Relaxed surfaces of MnTe6O13 (R-3)

Miller indices refer to the conventional cell with roughly a = 10.3 Å, c = 19.2 Å. A slab's termination, or an adsorbate's site, needn't be the most stable one. Unless it was free, the lattice is the bulk crystal's, which may come from another functional.

A (3-1-21) slab (8 Mn, 104 O and 48 Te atoms), relaxed in r2SCAN+U:
160
Lattice="8.7822 0 0 0.4855 20.3458 0 0 0 30.7285" pbc="T T F"
Te 2.137 14.871 7.341
O 1.404 13.156 7.639
O 0.73 15.93 7.819
O 3.321 14.921 8.83
O 2.322 19.205 8.877
Te 3.307 0.626 9.147
Te 0.528 12.352 9.347
O 2.163 1.954 9.649
O 8.14 13.742 9.555
Mn 8.513 15.821 9.616
Te 1.088 8.333 9.662
O 8.1 9.013 9.675
O 0.813 6.533 9.834
O 5.005 1.315 9.855
O 7.661 1.975 10.035
Te 6.161 3.028 10.07
O 6.176 18.098 10.121
O 8.802 17.934 10.155
Te 7.609 19.517 10.194
O 7.283 4.838 10.409
O 1.932 12.92 10.468
Te 4.916 7.035 10.589
Te 1.907 18.661 10.595
O 1.508 15.762 10.71
Te 3.029 14.721 10.819
O 4.116 5.373 10.867
O 4.098 16.523 10.923
O 3.66 20.063 10.889
O 3.449 8.095 10.962
O 6.898 15.627 10.966
O 0.755 20.167 10.961
O 8.355 11.487 11.138
Mn 0.672 1.979 11.158
O 1.037 4.075 11.45
O 1.028 8.969 11.512
Te 8.583 5.468 11.615
Te 5.738 17.007 11.701
Te 7.936 9.786 11.75
O 5.779 2.943 11.933
O 7.076 19.73 11.981
O 5.479 10.771 12.146
Te 6.742 13.808 12.147
O 5.924 7.231 12.209
Te 3.134 4.561 12.574
Te 3.951 0.52 12.701
O 2.175 1.327 12.861
O 2.143 6.087 12.908
Mn 2.526 8.202 12.92
O 8.395 14.13 12.933
O 8.288 1.975 13.04
O 5.589 15.023 13.04
O 2.342 14.877 13.068
O 4.149 19.106 13.229
O 7.673 4.693 13.263
Te 0.806 15.977 13.288
Te 1.786 11.807 13.412
O 8.831 10.321 13.503
O 2.86 10.237 13.577
Te 6.875 2.983 13.691
O 3.704 12.603 13.683
O 1.873 17.638 13.705
O 4.574 5.213 13.756
Te 8.266 19.877 13.775
Te 4.967 11.08 13.864
O 6.439 12.568 13.939
Te 5.642 6.831 14.169
O 4.196 8.02 14.22
O 7.495 18.161 14.168
O 6.363 0.551 14.434
O 2.321 3.741 14.404
O 0.92 7.88 14.374
O 6.883 8.717 14.366
Mn 4.018 14.688 14.468
O 3.804 1.201 14.733
O 4.324 16.769 14.654
Te 2.027 1.956 14.9
Te 3.219 18.228 14.974
O 0.521 15.542 15.105
Te 8.473 9.111 15.247
O 1.256 12.065 15.18
O 8.018 3.084 15.547
Te 0.799 6.037 15.48
O 9.238 19.952 15.621
Te 7.247 13.192 15.826
Te 6.54 17.266 15.752
O 5.47 13.946 15.993
O 5.435 18.726 16.072
Mn 5.256 0.46 16.259
O 6.952 11.407 16.323
O 2.91 14.597 16.293
O 2.389 6.433 16.361
O 8.352 7.268 16.353
O 5.078 7.128 16.506
Te 3.631 8.317 16.559
O 2.265 17.333 16.558
O 2.834 2.58 16.787
Te 4.307 4.068 16.862
O 5.569 2.545 17.043
O 4.699 9.935 16.971
Te 2.398 12.166 17.035
Te 1.493 15.617 16.951
O 7.887 17.856 17.021
O 0.442 4.827 17.224
O 6.413 4.911 17.151
Te 7.487 3.341 17.315
Te 8.953 19.518 17.438
O 1.6 10.456 17.464
O 5.611 16.388 17.497
O 3.684 0.126 17.686
O 6.931 0.272 17.658
O 0.985 13.174 17.686
O 0.878 1.018 17.794
Mn 6.748 6.946 17.808
O 7.13 9.061 17.819
O 7.098 13.821 17.866
Te 5.322 14.628 18.025
Te 6.14 10.587 18.153
O 3.349 7.918 18.517
Te 2.532 1.341 18.579
O 3.795 4.376 18.581
O 2.683 15.765 18.746
O 3.494 12.206 18.793
Te 1.337 5.363 18.976
Te 4.021 18.488 19.026
Te 0.69 9.682 19.112
O 8.246 6.181 19.215
O 8.236 11.074 19.276
O 0.917 3.663 19.589
Mn 8.601 13.17 19.569
O 5.824 7.053 19.764
O 9.004 15.328 19.766
O 6.099 15.432 19.836
O 5.661 18.972 19.804
O 2.861 19.868 19.761
Te 6.245 0.428 19.908
O 5.158 9.776 19.859
O 8.251 19.733 20.016
Te 4.358 8.113 20.137
Te 7.852 16.835 20.131
O 7.342 2.229 20.26
O 1.99 10.312 20.318
Te 2.149 15.978 20.532
O 3.583 17.396 20.606
O 0.957 17.562 20.571
Te 3.112 12.122 20.657
O 1.611 13.174 20.692
O 8.461 8.616 20.894
O 4.268 13.835 20.871
O 1.175 6.137 21.052
Te 8.187 6.817 21.066
O 7.109 13.196 21.077
Mn 1.245 19.675 21.111
O 1.133 1.407 21.172
Te 8.745 2.797 21.38
Te 5.966 14.524 21.578
O 7.437 16.291 21.849
O 5.953 0.228 21.897
O 9.029 19.565 22.908
O 7.87 1.993 23.088
Te 7.136 0.278 23.386

A (10-11) slab (4 Mn, 52 O and 24 Te atoms), relaxed in r2SCAN+U:
80
Lattice="8.7822 0 0 -2.7656 8.3354 0 0 0 32.2541" pbc="T T F"
O 4.157 2.668 7.278
Te 4.988 4.324 7.609
O 3.631 5.22 8.403
Te 3.18 1.307 8.535
O 6.11 3.79 9.075
O 0.867 5.852 9.058
O 2.07 2.552 9.306
O 4.615 1.36 9.772
Te -0.738 6.343 9.783
O -0.535 8.23 9.816
Mn 2.36 4.616 9.937
O 5.312 7.247 10.422
Te 5.663 2.831 10.787
O 4.181 3.897 11.081
O 0.822 3.69 11.343
Te 0.71 1.581 11.541
O 2.762 6.135 11.53
O -0.092 6.257 11.622
O 6.806 4.422 11.738
Te 4.835 6.718 12.074
Te 1.737 7.655 12.088
O 2.33 1.541 12.447
Te -0.376 4.407 12.716
O 3.616 8.212 12.652
O -2.449 8.135 12.789
O 4.993 2.154 12.943
O -0.462 2.333 12.945
Te 3.459 3.139 13.456
O 1.212 7.126 13.8
Mn 6.729 1.46 14.171
O 4.542 4.538 14.48
O -1.964 6.129 14.51
Te -1.671 7.963 14.693
O 3.143 2.103 15.024
O 7.059 3.424 14.959
O 8.168 0.25 15.304
O 1.48 4.824 15.297
Te 2.344 6.534 15.539
O 5.546 0.728 15.72
Te 5.903 4.601 15.819
Te 0.599 3.384 16.435
O 0.957 7.257 16.534
Te 4.159 1.451 16.715
O 5.023 3.161 16.958
O -1.665 7.734 16.95
O 3.361 5.881 17.23
O -0.556 4.56 17.296
Te 8.174 0.022 17.561
O -0.314 1.856 17.744
O 1.961 3.447 17.773
Mn -0.226 6.525 18.083
O 5.291 0.859 18.455
Te 3.045 4.844 18.798
O -1.817 5.651 19.309
O 1.511 5.83 19.312
Te 6.88 3.577 19.536
O -2.595 8.185 19.465
O 0.121 8.107 19.603
O 4.174 6.443 19.807
Te 4.766 0.33 20.167
Te 1.668 1.266 20.179
O -0.302 3.562 20.515
O 6.596 1.727 20.631
O 3.742 1.849 20.725
Te 5.793 6.402 20.713
O 5.682 4.294 20.911
O 2.322 4.087 21.173
Te 0.84 5.154 21.466
O 1.189 0.739 21.832
Mn 4.145 3.368 22.316
O 4.275 8.089 22.437
Te 7.243 1.64 22.47
O 1.888 6.624 22.481
O 4.434 5.432 22.947
O 5.638 2.132 23.195
O 0.393 4.195 23.178
Te 3.324 6.677 23.718
O 2.874 2.764 23.851
Te 1.517 3.66 24.644
O 2.347 5.316 24.975

A (11-20) slab (4 Mn, 52 O and 24 Te atoms), relaxed in r2SCAN+U:
80
Lattice="8.7822 0 0 -3.2511 13.1239 0 0 0 24.5915" pbc="T T F"
O -0.214 7.261 7.212
Te 4.619 11.48 7.783
Te 6.195 5.138 8.043
O 3.339 10.222 8.015
O 1.359 0.802 8.141
O 5.027 3.74 8.131
Te -0.965 8.625 8.151
Te 0.213 2.567 8.316
O 4.731 7.051 8.265
O 0.329 9.926 8.274
O 3.729 13.021 8.367
O 1.694 3.635 8.592
O -0.955 4.263 8.64
Te -0.597 13.003 9.17
O 3.873 1.272 9.271
O 5.722 11.136 9.349
Te 1.23 6.122 9.369
Mn 3.56 3.318 9.575
Mn 1.951 9.963 9.568
O 2.313 7.753 9.744
O -0.394 7.666 9.836
O 3.123 5.426 9.923
O 5.987 5.574 9.961
Te 4.218 7.049 10.028
O -0.138 2.133 10.133
O 1.651 12.018 10.115
Te 6.022 0.372 10.215
O 1.832 0.108 10.916
O 6.435 9.062 10.926
O 3.739 9.772 10.936
O 0.644 5.625 11.095
Te 5.211 10.858 11.242
O 4.146 12.57 11.232
O 4.996 3.467 11.341
O 0.518 9.767 11.32
O 2.354 2.824 11.467
Te 6.741 4.306 11.483
Te 0.96 1.647 11.841
Te -0.804 8.418 11.762
O 5.154 0.719 12.105
O 6.393 5.843 12.49
Te 1.806 4.916 12.756
Te 0.318 11.271 12.84
Te 4.807 2.256 13.112
O 0.412 3.737 13.129
O 6.553 3.095 13.254
O -1.005 9.92 13.28
O 4.15 7.116 13.364
Te 3.085 8.828 13.356
O 2.122 0.939 13.504
O 0.934 6.453 13.682
O 4.556 9.913 13.663
O 1.862 10.624 13.674
Te 5.525 6.19 14.38
O 2.904 4.429 14.464
O 6.644 7.668 14.482
O 5.56 0.987 14.633
Te 4.08 12.635 14.567
O 8.424 1.136 14.673
O -0.092 12.019 14.764
O -2.799 11.934 14.853
Mn -0.796 3.244 15.019
Mn 6.345 9.721 15.032
Te 1.533 0.444 15.229
O 2.574 8.549 15.248
O -1.107 5.289 15.326
Te 0.112 6.681 15.428
O 3.72 2.298 15.955
O 1.072 2.925 16.002
O 4.566 6.663 16.228
Te 2.553 3.993 16.28
O -0.816 9.759 16.325
O 3.565 12.632 16.329
Te 0.477 11.061 16.45
O 6.52 2.821 16.464
O 1.407 5.758 16.456
Te 5.352 1.421 16.551
O 4.957 9.462 16.584
Te 3.676 8.203 16.815
O -0.276 12.425 17.386

A (3-1-24) slab (8 Mn, 104 O and 48 Te atoms), relaxed in r2SCAN+U:
160
Lattice="8.7822 0 0 -3.2511 24.3917 0 0 0 26.9405" pbc="T T F"
O -0.058 5.903 7.391
O -3.009 23.522 7.441
Te -0.545 16.145 7.593
O -1.917 17.437 7.639
Te 0.842 3.836 7.664
O 0.518 20.155 7.903
O 0.64 1.881 7.998
Te 2.117 19.235 8.046
Te 1.581 0.137 8.201
O 3.329 20.632 8.15
Mn 4.971 21.821 8.164
O -2.237 20.544 8.558
O -1.338 14.811 8.666
O 0.661 16.967 8.705
O -0.454 22.738 8.705
O 2.152 4.231 8.864
Te 7.665 6.202 8.894
O 7.684 8.211 8.904
O 8.183 3.994 8.992
Te 5.841 18.229 9.244
O 5.892 11.089 9.498
Te -0.693 21.065 9.496
O -0.149 10.611 9.627
Te 0.597 8.766 9.684
O 0.921 0.121 10.016
O 2.319 14.207 9.969
O 5.537 16.51 10.042
O 2.115 18.896 9.96
O 4.447 22.472 10.046
O 0.346 6.527 10.062
O 3.091 7.085 10.178
Te 4.042 11.586 10.217
O 4.069 0.936 10.29
O -1.436 18.558 10.272
Te 2.056 23.927 10.259
Te 6.573 14.763 10.486
O 3.522 9.845 10.632
Te 7.939 2.725 10.674
Mn 2.061 5.326 10.693
O -0.997 12.999 10.693
Mn 0.361 17.464 10.744
O 6.347 3.653 10.795
Te 7.244 11.205 10.868
O 4.778 19.268 10.946
Te 4.513 7.882 11.012
O -1.805 21.888 11.095
O -0.766 15.675 11.235
Te 3.182 20.151 11.268
Te 5.631 23.215 11.277
O 6.554 0.277 11.413
O 3.635 4.066 11.482
O 5.492 6.147 11.461
O 0.371 8.843 11.54
O 1.274 22.692 11.528
O 0.42 3.911 11.556
Te 1.659 13.944 11.612
O 2.355 12.043 11.681
O 5.08 12.104 11.695
Te 3.021 1.911 11.879
O 1.662 16.406 12.023
Te 5.209 4.518 12.431
Te 3.485 16.566 12.436
O -0.021 18.858 12.399
O 3.347 14.569 12.599
O 2.718 18.883 12.612
O 4.435 21.662 12.645
O 2.635 0.104 12.703
O 7.895 2.17 12.735
O 3.771 8.054 12.749
O 1.696 6.007 12.759
O 6.084 14.828 12.813
O 4.554 2.072 12.9
Te -0.51 7.376 12.878
Te -2.004 19.308 12.916
O 6.87 8.687 13.025
O 6.317 17.544 13.229
Te 2.001 10.682 13.299
Te 0.276 22.852 13.256
O 0.332 11.52 13.365
Mn 6.227 0.936 13.453
Mn 4.829 13.186 13.496
O 1.942 2.602 13.585
Te 0.273 3.441 13.651
Te -1.253 15.662 13.692
O 1.488 20.97 13.718
O 4.187 5.438 13.925
Te 1.028 19.206 14.028
Te 2.785 6.749 14.072
O 6.502 12.052 14.05
O 1.721 23.686 14.136
O 7.286 6.07 14.2
O 0.578 8.118 14.191
O 3.161 11.954 14.215
O -0.361 14.019 14.246
O 3.371 16.853 14.302
O 5.085 19.632 14.333
O 4.458 23.944 14.347
Te 5.847 9.606 14.519
O -0.955 19.656 14.546
Te 4.319 21.947 14.51
O -2.64 22.107 14.926
Te -0.748 12.212 15.071
Te 0.613 0.176 15.338
O 5.976 2.015 15.256
O -0.081 2.079 15.269
O 1.905 5.281 15.409
O 1.854 10.211 15.394
O 6.531 15.823 15.42
O 5.564 7.977 15.489
O 7.42 10.058 15.469
O 4.502 13.846 15.535
Te 2.174 15.299 15.671
Te 4.624 18.364 15.677
O -0.211 22.838 15.713
Te 6.543 6.242 15.936
O 0.828 16.627 15.852
O 3.027 19.245 16
Te 3.813 2.916 16.081
O 4.709 10.471 16.155
Mn -1.337 21.049 16.202
O 3.272 1.122 16.256
O 7.532 4.277 16.314
Mn 0.212 8.797 16.258
Te 3.117 11.398 16.276
Te 1.232 23.75 16.462
Te 7.015 2.537 16.732
O 6.987 13.188 16.659
Te 5.749 14.589 16.69
O 0.459 19.955 16.675
O -0.818 7.038 16.771
O 1.927 7.595 16.89
O 1.353 14.003 16.933
O 3.359 16.044 16.901
O 2.269 22.003 16.904
O 5.691 19.62 16.982
O 5.479 24.305 16.98
O 2.423 3.511 17.321
Te 1.677 5.357 17.266
O 5.164 3.034 17.452
Te -0.285 17.45 17.45
Te 1.966 20.284 17.702
O 3.371 5.911 18.048
O 2.873 10.13 17.959
Te 3.39 7.921 18.058
O 0.122 9.894 18.086
O -0.523 15.778 18.242
O -1.638 21.545 18.242
O 0.361 23.701 18.282
O 1.259 17.971 18.389
Te 0.694 13.988 18.748
Mn 2.835 16.696 18.783
O 4.474 17.889 18.795
Te 5.689 19.284 18.898
O 1.634 12.243 18.951
O -1.495 18.362 19.042
Te 1.432 10.289 19.285
O 0.941 21.075 19.308
Te -0.432 22.367 19.355
O 2.033 14.996 19.507
O 2.331 8.221 19.56

A (12-32) slab (8 Mn, 104 O and 48 Te atoms), relaxed in r2SCAN+U:
160
Lattice="13.5206 0 0 -3.5927 13.7813 0 0 0 29.1533" pbc="T T F"
O 10.166 11.875 7.346
Te -1.513 12.362 7.328
O -0.718 10.87 8.013
O 5.659 8.259 8.684
O 3.871 12.172 8.718
O 4.28 3.702 8.769
Te 8.946 11.213 8.816
O -1.49 13.504 8.822
Te 2.216 11.08 8.875
Te 6.383 6.62 9.04
O 9.589 0.227 9.069
O -1.639 7.731 9.223
Te -0.355 6.417 9.348
O 10.129 9.866 9.273
O 1.425 4.305 9.381
Te 4.425 1.965 9.451
O 2.584 7.182 9.548
O 8.128 7.179 9.46
Mn -1.289 9.732 9.743
O 0.909 9.561 9.78
Mn 5.515 9.813 9.991
O 3.345 9.965 9.983
O 1.471 12.36 10.019
O 9.451 12.55 10.057
Te 4.697 13.348 10.095
O 6.115 1.985 10.208
Te 10.07 4.553 10.325
Te 2.932 4.656 10.301
O 12.164 5.125 10.274
O 7.724 9.915 10.261
O 8.061 4.062 10.413
O 5.741 6.231 10.818
Te 2.149 8.44 10.8
O 5.731 11.74 10.757
Te -2.289 13.3 10.785
O 3.337 2.649 10.915
Te 8.864 8.521 10.895
O 0.339 7.125 11.047
O -1.612 11.591 10.972
O 10.698 3.071 11.194
O 4.897 8.725 11.638
Te 6.847 3.442 11.738
O -0.255 13.766 11.698
O 9.895 5.708 11.837
O -1.389 9.11 11.924
Te 0.713 12.148 12.033
Te 0.003 3.205 12.077
O 1.807 4.535 12.069
O 7.547 7.952 12.197
Te 7.114 12.266 12.207
O 7.925 2.092 12.399
O 9.41 9.915 12.401
O 6.017 13.758 12.366
Te 5.66 7.291 12.516
O 3.59 6.489 12.573
O 2.319 13.008 12.564
Te -1.056 7.373 12.735
O -3.165 13.047 12.704
Mn 10.014 2.002 12.842
O 12.268 1.704 12.887
Mn 3.351 1.843 13.006
O 1.201 2.047 13.058
O 7.459 4.848 13.135
O 5.399 1.875 13.436
O -0.501 4.425 13.388
Te -2.558 10.173 13.41
O 6.37 11.092 13.467
O 0.528 7.706 13.646
Te 4.266 10.44 13.589
Te 2.602 5.466 13.785
Te 9.152 5.487 13.769
O 2.335 9.849 13.809
O 3.67 3.856 13.877
O -0.039 12.062 13.944
Te 13.365 0.517 13.98
Te 6.608 0.573 13.961
O 9.883 3.809 14.071
O 11.27 8.39 14.141
O 8.098 13.162 14.132
O 4.985 8.867 14.324
O 2.815 0.85 14.835
O 10.05 1.326 15.018
O 9.63 10.335 15.027
O 11.437 5.907 15.088
Te 1.192 9.144 15.198
Te 7.956 9.199 15.179
O 4.246 11.435 15.215
O 4.129 5.86 15.282
O 1.872 13.648 15.349
Te 12.168 4.229 15.39
Te 5.198 4.251 15.374
O 7.271 2.01 15.513
Te -0.06 13.057 15.57
O 2.401 7.842 15.723
O -2.163 12.406 15.692
Te 6.764 13.324 15.749
O 8.301 5.291 15.771
O 0.341 4.868 16.024
O 6.599 7.669 16.101
Mn 4.448 7.873 16.153
Mn 11.307 7.714 16.317
O 9.052 8.012 16.272
Te 8.855 2.343 16.424
O 7.372 10.451 16.455
Te 2.14 2.425 16.643
O 4.209 3.228 16.586
O 1.887 10.489 16.595
O -0.125 7.625 16.76
O -1.81 9.74 16.792
O 8.317 13.583 16.758
O 0.253 1.765 16.962
Te -2.907 11.231 16.952
O 5.992 5.181 17.09
Te 7.797 6.511 17.082
Te 3.494 11.35 17.126
O 9.189 0.606 17.235
O 11.425 4.008 17.322
Te 0.952 6.274 17.421
O 2.902 0.992 17.522
O 4.462 9.732 17.461
O 10.622 6.645 17.965
O 7.461 2.591 18.111
O 4.463 7.067 18.244
O 5.818 11.907 18.186
Te 12.456 1.196 18.264
O 2.059 3.486 18.341
Te 5.65 1.276 18.359
Te 6.495 10.197 18.374
O -1.524 11.758 18.402
O -0.261 5.655 18.746
Te 11.25 5.163 18.834
O 9.156 4.592 18.885
Te 4.868 5.06 18.858
O -3.517 13.582 18.898
O 1.685 7.731 18.951
Te -0.49 10.149 19.063
O 8.277 10.947 19.102
O 2.735 11.137 19.14
O 0.862 13.533 19.176
Mn -1.309 13.684 19.168
O 6.89 0.155 19.379
Mn 5.496 13.766 19.416
O 5.215 2.534 19.611
O -0.329 2.537 19.699
Te 3.375 7.751 19.708
Te 8.155 3.299 19.81
O 6.375 5.411 19.777
O 9.439 1.986 19.935
O 7.598 13.632 19.886
Te 1.417 3.096 20.12
O -1.789 9.488 20.089
O 5.697 9.994 20.337
Te 8.781 12.284 20.343
Te 1.991 12.417 20.284
O 3.519 6.014 20.39
O 0.336 11.326 20.441
O 2.141 1.457 20.475
O 4.924 12.628 21.146
Te 5.72 11.136 21.831
O 7.561 11.622 21.813
